Relaxed surfaces of NaBiO3 (R-3)

Miller indices refer to the conventional cell with roughly a = 5.6 Å, c = 16.0 Å. A slab's termination, or an adsorbate's site, needn't be the most stable one. Unless it was free, the lattice is the bulk crystal's, which may come from another functional.

A (0001) slab with OH added as an adsorbate (Bi4HNa4O13, net moment 0.8 μB), relaxed in RPBE with the first 14 atoms held:
22
Lattice="5.7241 0 0 -2.8621 4.9572 0 0 0 24.964" pbc="T T F"
Na 0 0 6.494
O 2.191 0.03 7.2
O 4.603 1.882 7.2
O 1.793 3.045 7.2
Bi 0 3.305 8.34
Bi 2.862 1.652 8.48
O 1.048 1.904 9.631
O -1.737 3.098 9.631
O 0.689 4.912 9.631
Na 0 0 10.705
Na 0 3.305 11.759
O 1.737 0.207 12.833
O 4.676 1.401 12.833
O 2.173 3.35 12.833
Bi 2.827 1.637 13.874
Bi -0.029 0.096 14.199
O 1.19 1.598 15.248
O 3.841 0.375 15.387
O 3.855 3.183 15.414
Na 0.28 3.375 16.307
H 3.724 1.663 16.518
O 3.706 2.64 16.787

A (0001) slab with OH added as an adsorbate (Bi4HNa4O13, net moment 0.8 μB), relaxed in RPBE with the first 14 atoms held:
22
Lattice="5.7241 0 0 -2.8621 4.9572 0 0 0 24.964" pbc="T T F"
Na 0 0 6.494
O 2.191 0.03 7.2
O 4.603 1.882 7.2
O 1.793 3.045 7.2
Bi 0 3.305 8.34
Bi 2.862 1.652 8.48
O 1.048 1.904 9.631
O -1.737 3.098 9.631
O 0.689 4.912 9.631
Na 0 0 10.705
Na 0 3.305 11.759
O 1.737 0.207 12.833
O 4.676 1.401 12.833
O 2.173 3.35 12.833
Bi 2.86 1.701 13.862
Bi 0.089 0.002 14.205
O 1.246 1.501 15.276
O 3.672 3.121 15.295
O 3.849 0.197 15.64
Na 0.044 3.145 16.26
H 3.584 1.849 16.543
O 3.924 0.966 16.881

A (0001) slab with OH added as an adsorbate (Bi4HNa4O13, net moment 1 μB), relaxed in RPBE with the first 14 atoms held:
22
Lattice="5.7241 0 0 -2.8621 4.9572 0 0 0 24.964" pbc="T T F"
Na 0 0 6.494
O 2.191 0.03 7.2
O 4.603 1.882 7.2
O 1.793 3.045 7.2
Bi 0 3.305 8.34
Bi 2.862 1.652 8.48
O 1.048 1.904 9.631
O -1.737 3.098 9.631
O 0.689 4.912 9.631
Na 0 0 10.705
Na 0 3.305 11.759
O 1.737 0.207 12.833
O 4.676 1.401 12.833
O 2.173 3.35 12.833
Bi 2.861 1.652 13.989
Bi 0.001 0 14.131
O 3.917 0.234 15.245
O 1.108 1.446 15.248
O 3.562 3.272 15.246
Na 0 3.303 16.24
O -0.079 3.579 18.622
H -0.53 4.355 19.016
